Relaxed structures from a DFT study of one N2 molecule on free-standing graphene with a ten-atom hole (two fused rings) whose 8 rim atoms each carry one H

They can include metastable forms, forms that only their symmetry keeps from distorting, and reference structures, such as a clean host or a free molecule. Many lattices were held, and may come from another functional. Learned potentials proposed many of the starting structures, and made any amorphous part.

A sheet (86 C, 8 H and 2 N atoms), relaxed in r2SCAN+rVV10:
96
Lattice="14.7362 8.508 0 -14.7362 8.508 0 0 0 14" pbc="T T F"
C -3.085 1.781 5.375
H -0.967 1.911 5.377
C -4.313 2.49 5.383
C -1.88 2.493 5.383
H 0.622 2.876 5.419
C -6.751 3.898 5.412
C -4.299 3.902 5.399
C -1.843 3.876 5.401
C 3.091 3.901 5.441
C 5.534 3.899 5.437
C 0.623 3.954 5.423
C -7.976 4.604 5.426
C -5.527 4.61 5.411
C -3.07 4.602 5.406
C -0.593 4.61 5.415
C 1.843 4.621 5.433
C 4.311 4.614 5.437
C 6.765 4.607 5.429
C -10.413 6.012 5.449
C -7.969 6.021 5.434
C -5.522 6.022 5.422
C -3.067 6.02 5.418
C -0.607 6.029 5.423
C 1.851 6.034 5.433
C 4.308 6.035 5.432
C 6.764 6.028 5.422
C 9.211 6.019 5.409
C -9.198 6.73 5.444
C -6.75 6.73 5.431
C -4.292 6.727 5.423
C -1.838 6.734 5.423
C 0.62 6.736 5.43
C 3.082 6.742 5.433
C 5.534 6.74 5.425
C 7.985 6.732 5.41
C 10.446 6.716 5.398
C -9.205 8.145 5.448
C -6.754 8.149 5.436
C -4.295 8.146 5.429
C -1.838 8.145 5.429
C 0.618 8.156 5.434
C 3.08 8.157 5.433
C 5.534 8.155 5.422
C 7.989 8.156 5.403
C 10.458 8.166 5.382
H 12.596 8.388 5.371
C -7.979 8.855 5.442
C -5.524 8.855 5.433
C -3.07 8.853 5.43
C -0.608 8.854 5.434
C 1.848 8.866 5.436
C 4.305 8.864 5.429
C 6.764 8.861 5.412
C 9.214 8.866 5.387
C 11.635 8.888 5.372
C -7.975 10.279 5.441
C -5.524 10.27 5.433
C -3.072 10.268 5.432
C -0.61 10.274 5.437
C 1.847 10.277 5.439
C 4.302 10.283 5.431
C 6.76 10.28 5.413
C 9.207 10.28 5.387
C -9.201 10.991 5.443
C -6.754 10.982 5.435
C -4.298 10.975 5.431
C -1.841 10.976 5.434
C 0.617 10.981 5.441
C 3.077 10.99 5.438
C 5.532 10.988 5.425
C 7.979 10.989 5.403
C -6.755 12.403 5.428
C -4.301 12.397 5.425
C -1.833 12.39 5.432
C 0.603 12.4 5.446
C 3.08 12.408 5.444
C 5.537 12.4 5.431
C -5.524 13.111 5.421
C -3.081 13.109 5.421
C -0.613 13.057 5.441
C 4.309 13.108 5.442
H -0.612 14.134 5.444
C -3.114 14.5 5.406
H -2.181 15.04 5.399
H 2.191 1.971 5.456
C 3.124 2.51 5.45
C -11.642 6.721 5.46
C -11.625 8.122 5.465
H -12.586 8.622 5.473
C -10.449 8.844 5.456
C -10.437 10.294 5.451
C 1.852 13.135 5.452
C 1.89 14.517 5.463
H 0.977 15.099 5.472
N 10.627 9.271 8.629
N 10.017 10.185 8.6

A sheet (86 C, 8 H and 2 N atoms), relaxed in r2SCAN+rVV10:
96
Lattice="14.7362 8.508 0 -14.7362 8.508 0 0 0 14" pbc="T T F"
C -3.089 1.783 5.907
H -0.971 1.916 5.859
C -4.317 2.492 5.94
C -1.884 2.496 5.895
C -1.847 3.878 5.93
C -3.074 4.604 5.949
C -0.597 4.612 5.948
C -11.646 6.723 5.921
C 10.442 6.718 5.947
C -11.629 8.125 5.908
C 10.454 8.169 5.929
H 12.59 8.389 5.855
H -12.589 8.626 5.872
C -10.453 8.846 5.942
C 9.21 8.868 5.949
C 11.631 8.89 5.894
C 1.848 13.137 5.942
C 1.886 14.518 5.909
H 0.972 15.099 5.872
H 2.186 1.972 5.994
C 3.119 2.511 5.974
H 0.617 2.877 5.98
C -6.755 3.9 5.968
C -4.303 3.904 5.952
C 3.086 3.903 5.972
C 5.53 3.901 5.961
C 0.618 3.955 5.966
C -7.98 4.607 5.971
C -5.532 4.613 5.965
C 1.839 4.622 5.97
C 4.306 4.615 5.965
C 6.76 4.609 5.959
C -10.418 6.015 5.952
C -7.974 6.023 5.97
C -5.527 6.024 5.969
C -3.072 6.022 5.959
C -0.611 6.031 5.953
C 1.846 6.036 5.964
C 4.304 6.037 5.965
C 6.76 6.031 5.959
C 9.207 6.021 5.952
C -9.202 6.732 5.961
C -6.754 6.732 5.971
C -4.296 6.729 5.966
C -1.842 6.736 5.956
C 0.616 6.738 5.96
C 3.078 6.744 5.966
C 5.529 6.742 5.964
C 7.981 6.734 5.954
C -9.209 8.147 5.958
C -4.299 8.149 5.966
C -1.843 8.147 5.961
C -6.758 8.151 5.969
C 0.614 8.158 5.961
C 3.076 8.159 5.966
C 5.529 8.157 5.967
C 7.985 8.158 5.958
C -7.983 8.857 5.964
C -5.528 8.857 5.967
C -3.074 8.856 5.964
C -0.612 8.857 5.961
C 1.844 8.868 5.963
C 4.301 8.866 5.968
C 6.76 8.863 5.966
C -10.441 10.297 5.956
C -7.98 10.281 5.959
C -5.528 10.273 5.965
C -3.077 10.271 5.965
C -0.614 10.277 5.962
C 1.843 10.279 5.961
C 4.298 10.285 5.97
C 6.755 10.282 5.969
C 9.203 10.282 5.952
C -9.205 10.994 5.957
C -6.759 10.984 5.961
C -4.302 10.978 5.965
C -1.845 10.979 5.965
C 0.613 10.984 5.959
C 3.073 10.992 5.966
C 5.528 10.991 5.972
C 7.975 10.991 5.965
C -6.759 12.406 5.959
C -4.305 12.399 5.963
C -1.837 12.392 5.972
C 0.599 12.403 5.957
C 3.076 12.41 5.959
C 5.533 12.402 5.97
C -5.528 13.113 5.958
C -3.085 13.112 5.969
C -0.617 13.06 5.973
C 4.304 13.111 5.962
H -0.616 14.137 5.99
C -3.118 14.503 5.966
H -2.185 15.043 5.981
N 0.275 0.409 8.067
N -0.282 16.48 8.145

A sheet (86 C, 8 H and 2 N atoms), relaxed in r2SCAN+rVV10:
96
Lattice="14.7362 8.508 0 -14.7362 8.508 0 0 0 14" pbc="T T F"
N 0.227 0.521 5.847
N -0.312 16.583 5.93
H 2.186 1.973 7.974
C -4.318 2.493 8.039
C 3.119 2.512 7.994
H 0.616 2.878 7.99
C -6.756 3.901 8.001
C -4.304 3.905 8.023
C 3.086 3.904 7.996
C 5.529 3.902 8.009
C 0.617 3.956 8.006
C -7.981 4.607 7.998
C -5.532 4.613 8.006
C -3.075 4.605 8.026
C -0.599 4.613 8.029
C 1.838 4.623 8
C 4.305 4.616 8.004
C 6.759 4.61 8.011
C -10.418 6.015 8.019
C -7.974 6.024 7.999
C -5.527 6.025 8
C -3.073 6.023 8.013
C -0.612 6.032 8.02
C 1.845 6.037 8.006
C 4.303 6.038 8.004
C 6.759 6.031 8.012
C 9.206 6.022 8.023
C -9.203 6.733 8.009
C -6.755 6.733 7.998
C -4.297 6.73 8.003
C -1.843 6.737 8.016
C 0.615 6.739 8.011
C 3.077 6.745 8.004
C 5.528 6.743 8.006
C 7.98 6.734 8.019
C 10.442 6.719 8.03
C -9.209 8.148 8.012
C -4.3 8.149 8.002
C -1.843 8.148 8.009
C -6.759 8.152 8
C 0.613 8.159 8.009
C 3.075 8.16 8.003
C 5.529 8.158 8.003
C 7.984 8.159 8.015
C -10.453 8.847 8.03
C -7.984 8.858 8.005
C -5.529 8.858 8.001
C -3.075 8.857 8.005
C -0.613 8.857 8.009
C 1.843 8.868 8.006
C 4.3 8.867 8.001
C 6.759 8.864 8.005
C 9.209 8.868 8.028
C -10.442 10.297 8.014
C -7.98 10.282 8.01
C -5.529 10.273 8.004
C -3.077 10.272 8.004
C -0.615 10.277 8.007
C 1.842 10.279 8.008
C 4.297 10.286 7.999
C 6.755 10.283 8.001
C 9.203 10.283 8.023
C -9.206 10.994 8.013
C -6.759 10.985 8.008
C -4.303 10.978 8.005
C -1.846 10.979 8.004
C 0.612 10.984 8.011
C 3.072 10.993 8.004
C 5.527 10.991 7.998
C 7.974 10.992 8.006
C -6.76 12.407 8.011
C -4.306 12.4 8.008
C -1.838 12.393 7.996
C 0.598 12.403 8.013
C 3.075 12.411 8.011
C 5.532 12.403 7.999
C -5.529 13.114 8.014
C -3.086 13.113 8
C -0.618 13.061 7.995
C 1.848 13.137 8.029
C 4.304 13.111 8.008
H -0.617 14.138 7.976
C -3.119 14.504 8.006
H -2.186 15.044 7.987
C -3.09 1.784 8.085
C -1.886 2.497 8.101
C -1.848 3.879 8.052
C -11.647 6.724 8.052
C -11.63 8.125 8.065
C 10.453 8.169 8.054
H -12.589 8.627 8.104
C 11.629 8.891 8.103
C 1.885 14.519 8.065
H 0.971 15.099 8.103
H -0.972 1.918 8.151
H 12.588 8.389 8.153
